Relaxed structures: P63/mmc MoSe2(0001) on P3121 GeO2(10-10)

6 cells of MoSe2(0001) on 2 of GeO2(10-10), with [1-100] along [0001]; the film is strained by −0.8% and −1.4% in the plane and +0.8% along its normal. The learned potential PET-MAD placed the film on the substrate, for up to three pairs of terminations. DFT then relaxed up to 6 Å on each side of the interface, with the rest of the substrate held and the rest of the film rigid, and the same atoms of each slab alone.

The interface (30 Ge, 24 Mo, 60 O and 48 Se atoms), relaxed in r2SCAN+rVV10:
162
Lattice="0 5.6507 0 -9.855 0 0 0 0 60.48" pbc="T T F"
O -6.414 0.476 7.238
O -1.487 0.476 7.238
O -5.864 3.279 7.203
O -0.936 3.279 7.203
Ge -5.712 1.817 8.14
Ge -0.784 1.817 8.14
Ge -6.486 4.616 8.126
Ge -1.559 4.616 8.126
O -8.991 1.375 8.489
O -4.063 1.375 8.489
O -8.134 4.321 8.618
O -3.207 4.321 8.618
Ge -8.94 5.577 9.504
Ge -4.013 5.577 9.504
O -6.394 2.227 9.679
O -1.467 2.227 9.679
O -5.634 4.967 9.659
O -0.706 4.967 9.659
O -8.238 0.401 11.009
O -3.311 0.401 11.009
Ge -7.2 1.804 11.161
Ge -2.273 1.804 11.161
O -8.148 3.222 11.508
O -3.22 3.222 11.508
O -6.095 1.395 12.463
O -1.168 1.395 12.463
O -5.486 4.255 12.815
O -0.559 4.255 12.815
Ge -8.755 3.767 13.049
Ge -3.827 3.767 13.049
Ge -6.291 0 13.506
Ge -1.364 0 13.506
O -7.95 5.162 13.74
O -3.022 5.162 13.74
O -8.559 2.372 14.091
O -3.632 2.372 14.091
O -5.665 0.488 15.059
O -0.737 0.488 15.059
Ge -9.591 1.884 15.411
Ge -4.664 1.884 15.411
O -5.665 3.279 15.763
O -0.737 3.279 15.763
O -8.559 1.395 16.73
O -3.632 1.395 16.73
O -7.95 4.255 17.082
O -3.022 4.255 17.082
Ge -6.291 3.767 17.316
Ge -1.364 3.767 17.316
Ge -8.755 0 17.773
Ge -3.827 0 17.773
O -5.486 5.162 18.007
O -0.559 5.162 18.007
O -6.095 2.372 18.359
O -1.168 2.372 18.359
O -8.129 0.488 19.326
O -3.201 0.488 19.326
Ge -7.128 1.884 19.678
Ge -2.2 1.884 19.678
O -8.129 3.279 20.03
O -3.201 3.279 20.03
O -6.095 1.395 20.998
O -1.168 1.395 20.998
O -5.486 4.255 21.349
O -0.559 4.255 21.349
Ge -8.755 3.767 21.584
Ge -3.827 3.767 21.584
Ge -1.368 0.008 22.032
Ge -6.286 0.025 22.058
O -7.934 5.147 22.286
O -3.016 5.132 22.294
O -3.566 2.285 22.54
O -8.574 2.365 22.601
O -5.734 0.643 23.604
O -0.854 0.608 23.57
Ge -9.576 1.891 23.935
Ge -4.341 1.663 23.997
O -0.566 3.31 24.554
O -4.732 3.219 24.765
O -3.47 0.478 24.993
O -8.583 1.098 25.11
Ge -3.928 4.535 25.653
O -7.818 3.616 26.101
Ge -0.804 3.712 26.257
O -2.569 3.792 26.437
Ge -9.162 0.969 26.752
Ge -6.885 4.795 26.762
O -5.166 4.985 26.855
O -0.385 5.251 26.947
O -0.275 2.344 27.253
O -7.607 0.562 27.515
Se -9.133 1.112 30.096
Se -5.807 1.113 30.069
Se -2.54 1.107 30.068
Se -7.461 3.931 30.055
Se -4.171 3.93 30.072
Se -0.911 3.93 30.079
Mo -7.461 2.045 31.728
Mo -4.178 2.046 31.745
Mo -9.112 4.867 31.732
Mo -5.82 4.874 31.73
Mo -2.541 4.876 31.747
Mo -0.91 2.05 31.75
Se -9.105 1.105 33.403
Se -5.828 1.105 33.405
Se -2.544 1.108 33.421
Se -7.464 3.93 33.396
Se -4.187 3.936 33.41
Se -0.895 3.938 33.415
Se -7.469 2.041 36.669
Se -4.184 2.041 36.669
Se -0.899 2.041 36.669
Se -9.112 4.867 36.669
Se -5.827 4.867 36.669
Se -2.542 4.867 36.669
Mo -9.112 1.103 38.34
Mo -5.827 1.103 38.34
Mo -2.542 1.103 38.34
Mo -7.469 3.929 38.34
Mo -4.184 3.929 38.34
Mo -0.899 3.929 38.34
Se -7.469 2.041 40.011
Se -4.184 2.041 40.011
Se -0.899 2.041 40.011
Se -9.111 4.867 40.011
Se -5.826 4.867 40.011
Se -2.541 4.867 40.011
Se -9.113 1.124 43.284
Se -5.828 1.124 43.284
Se -2.543 1.124 43.284
Se -7.471 3.949 43.284
Se -4.186 3.949 43.284
Se -0.901 3.949 43.284
Mo -7.471 2.062 44.955
Mo -4.186 2.062 44.955
Mo -0.901 2.062 44.955
Mo -9.113 4.888 44.955
Mo -5.828 4.888 44.955
Mo -2.543 4.888 44.955
Se -9.113 1.124 46.626
Se -5.828 1.124 46.626
Se -2.543 1.124 46.626
Se -7.471 3.949 46.626
Se -4.185 3.949 46.626
Se -0.9 3.949 46.626
Se -7.467 2.067 49.908
Se -4.182 2.067 49.908
Se -0.897 2.067 49.908
Se -9.11 4.892 49.908
Se -5.824 4.892 49.908
Se -2.539 4.892 49.908
Mo -9.109 1.128 51.57
Mo -5.824 1.128 51.57
Mo -2.539 1.128 51.57
Mo -7.466 3.953 51.57
Mo -4.181 3.953 51.57
Mo -0.896 3.953 51.57
Se -7.465 2.066 53.236
Se -4.179 2.066 53.236
Se -0.894 2.066 53.236
Se -9.107 4.891 53.236
Se -5.822 4.891 53.236
Se -2.537 4.891 53.236

The strained slab of P63/mmc MoSe2(0001) alone (24 Mo and 48 Se atoms), relaxed in r2SCAN+rVV10:
72
Lattice="0 5.6507 0 -9.855 0 0 0 0 38.4" pbc="T T F"
Se -9.091 1.099 7.618
Se -5.806 1.099 7.618
Se -2.522 1.099 7.618
Se -7.449 3.924 7.618
Se -4.164 3.924 7.618
Se -0.879 3.924 7.618
Mo -7.449 2.038 9.286
Mo -4.164 2.038 9.285
Mo -0.879 2.038 9.286
Mo -9.091 4.864 9.286
Mo -5.806 4.864 9.286
Mo -2.521 4.864 9.286
Se -9.091 1.099 10.955
Se -5.806 1.099 10.955
Se -2.521 1.099 10.954
Se -7.449 3.925 10.954
Se -4.164 3.924 10.954
Se -0.879 3.925 10.955
Se -7.452 2.038 14.219
Se -4.167 2.038 14.219
Se -0.882 2.038 14.219
Se -9.095 4.864 14.219
Se -5.809 4.864 14.219
Se -2.524 4.864 14.219
Mo -9.094 1.1 15.89
Mo -5.809 1.1 15.89
Mo -2.524 1.1 15.89
Mo -7.452 3.925 15.89
Mo -4.167 3.925 15.89
Mo -0.882 3.925 15.89
Se -7.452 2.038 17.56
Se -4.167 2.038 17.56
Se -0.882 2.038 17.56
Se -9.094 4.864 17.56
Se -5.809 4.864 17.56
Se -2.524 4.864 17.56
Se -9.096 1.121 20.834
Se -5.811 1.121 20.834
Se -2.526 1.121 20.834
Se -7.453 3.946 20.834
Se -4.168 3.946 20.834
Se -0.883 3.946 20.834
Mo -7.454 2.059 22.505
Mo -4.169 2.059 22.505
Mo -0.884 2.059 22.505
Mo -9.096 4.884 22.505
Mo -5.811 4.884 22.505
Mo -2.526 4.884 22.505
Se -9.096 1.121 24.175
Se -5.811 1.121 24.175
Se -2.526 1.121 24.175
Se -7.453 3.946 24.175
Se -4.168 3.946 24.175
Se -0.883 3.946 24.175
Se -7.45 2.064 27.458
Se -4.165 2.064 27.458
Se -0.88 2.064 27.458
Se -9.092 4.889 27.458
Se -5.807 4.889 27.458
Se -2.522 4.889 27.458
Mo -9.092 1.125 29.119
Mo -5.807 1.125 29.119
Mo -2.522 1.125 29.119
Mo -7.449 3.95 29.119
Mo -4.164 3.95 29.119
Mo -0.879 3.95 29.119
Se -7.447 2.063 30.786
Se -4.162 2.063 30.786
Se -0.877 2.063 30.786
Se -9.09 4.888 30.786
Se -5.805 4.888 30.786
Se -2.52 4.888 30.786

The interface (30 Ge, 24 Mo, 60 O and 48 Se atoms), relaxed in r2SCAN+rVV10:
162
Lattice="0 5.6507 0 -9.855 0 0 0 0 60.48" pbc="T T F"
O -8.572 1.756 7.341
O -3.645 1.756 7.341
O -7.975 4.441 7.745
O -3.048 4.441 7.745
Ge -8.735 0.377 8.222
Ge -3.807 0.377 8.222
Ge -6.495 4.082 8.482
Ge -1.567 4.082 8.482
O -5.455 5.41 8.595
O -0.527 5.41 8.595
O -6.064 2.586 9.175
O -1.136 2.586 9.175
O -8.028 0.457 9.898
O -3.101 0.457 9.898
Ge -7.145 1.862 10.392
Ge -2.217 1.862 10.392
O -8.128 3.269 10.757
O -3.201 3.269 10.757
O -6.102 1.383 11.702
O -1.175 1.383 11.702
O -5.481 4.265 12.059
O -0.553 4.265 12.059
Ge -8.756 3.767 12.308
Ge -3.828 3.767 12.308
Ge -6.291 0 12.758
Ge -1.364 0 12.758
O -7.95 5.162 12.992
O -3.022 5.162 12.992
O -8.559 2.372 13.344
O -3.632 2.372 13.344
O -5.665 0.488 14.311
O -0.737 0.488 14.311
Ge -9.591 1.884 14.663
Ge -4.664 1.884 14.663
O -5.665 3.279 15.015
O -0.737 3.279 15.015
O -8.559 1.395 15.982
O -3.632 1.395 15.982
O -7.95 4.255 16.334
O -3.022 4.255 16.334
Ge -6.291 3.767 16.568
Ge -1.364 3.767 16.568
Ge -8.755 0 17.025
Ge -3.827 0 17.025
O -5.486 5.162 17.259
O -0.559 5.162 17.259
O -6.095 2.372 17.611
O -1.168 2.372 17.611
O -8.129 0.488 18.579
O -3.201 0.488 18.579
Ge -7.128 1.884 18.93
Ge -2.2 1.884 18.93
O -8.129 3.279 19.282
O -3.201 3.279 19.282
O -6.095 1.395 20.25
O -1.168 1.395 20.25
O -5.486 4.255 20.602
O -0.559 4.255 20.602
Ge -8.755 3.767 20.836
Ge -3.827 3.767 20.836
Ge -6.291 0 21.292
Ge -1.364 0 21.292
O -7.95 5.162 21.527
O -3.022 5.162 21.527
O -8.559 2.372 21.878
O -3.632 2.372 21.878
O -5.678 0.515 22.842
O -0.753 0.517 22.844
Ge -9.657 1.943 23.174
Ge -4.735 1.945 23.17
O -5.782 3.357 23.317
O -0.843 3.362 23.312
O -8.825 1.553 24.638
O -3.91 1.563 24.64
O -8.1 4.436 24.669
O -3.167 4.457 24.655
Ge -6.465 3.849 24.829
Ge -1.535 3.861 24.817
O -5.663 5.111 25.725
O -0.736 5.109 25.735
O -1.568 2.415 25.843
O -6.494 2.411 25.866
Ge -8.146 1.951 26.205
Ge -3.221 1.976 26.198
Ge -8.948 4.794 26.189
Ge -4.014 4.821 26.174
O -8.302 0.472 27.109
O -3.385 0.5 27.106
O -8.864 3.286 27.088
O -3.921 3.318 27.081
Se -8.057 1.923 29.983
Se -4.784 1.915 29.978
Se -1.497 1.921 29.961
Se -9.712 4.75 29.971
Se -6.418 4.743 29.964
Se -3.136 4.74 29.988
Mo -8.062 0.032 31.636
Mo -4.782 0.032 31.644
Mo -1.494 0.038 31.64
Mo -9.709 2.861 31.634
Mo -6.419 2.862 31.645
Mo -3.137 2.854 31.642
Se -8.067 1.92 33.306
Se -4.779 1.918 33.314
Se -1.492 1.921 33.308
Se -9.706 4.745 33.305
Se -6.425 4.747 33.312
Se -3.135 4.744 33.31
Se -8.065 0.033 36.564
Se -4.78 0.033 36.564
Se -1.495 0.033 36.564
Se -9.707 2.859 36.564
Se -6.422 2.859 36.564
Se -3.137 2.859 36.564
Mo -8.065 1.921 38.235
Mo -4.78 1.921 38.235
Mo -1.495 1.921 38.235
Mo -9.707 4.746 38.235
Mo -6.422 4.746 38.235
Mo -3.137 4.746 38.235
Se -8.065 0.033 39.906
Se -4.78 0.033 39.906
Se -1.495 0.033 39.906
Se -9.707 2.859 39.906
Se -6.422 2.859 39.906
Se -3.137 2.859 39.906
Se -8.066 1.941 43.18
Se -4.781 1.941 43.18
Se -1.496 1.941 43.18
Se -9.709 4.767 43.18
Se -6.424 4.767 43.18
Se -3.139 4.767 43.18
Mo -8.066 0.054 44.85
Mo -4.782 0.054 44.85
Mo -1.496 0.054 44.85
Mo -9.709 2.88 44.85
Mo -6.424 2.88 44.85
Mo -3.139 2.88 44.85
Se -8.066 1.941 46.521
Se -4.781 1.941 46.521
Se -1.496 1.941 46.521
Se -9.709 4.766 46.521
Se -6.424 4.766 46.521
Se -3.139 4.766 46.521
Se -8.063 0.059 49.804
Se -4.778 0.059 49.804
Se -1.493 0.059 49.804
Se -9.705 2.884 49.804
Se -6.42 2.884 49.804
Se -3.135 2.884 49.804
Mo -8.062 1.945 51.465
Mo -4.777 1.945 51.465
Mo -1.492 1.945 51.465
Mo -9.705 4.771 51.465
Mo -6.42 4.771 51.465
Mo -3.135 4.771 51.465
Se -8.06 0.058 53.132
Se -4.775 0.058 53.132
Se -1.49 0.058 53.132
Se -9.703 2.883 53.132
Se -6.418 2.883 53.132
Se -3.133 2.883 53.132
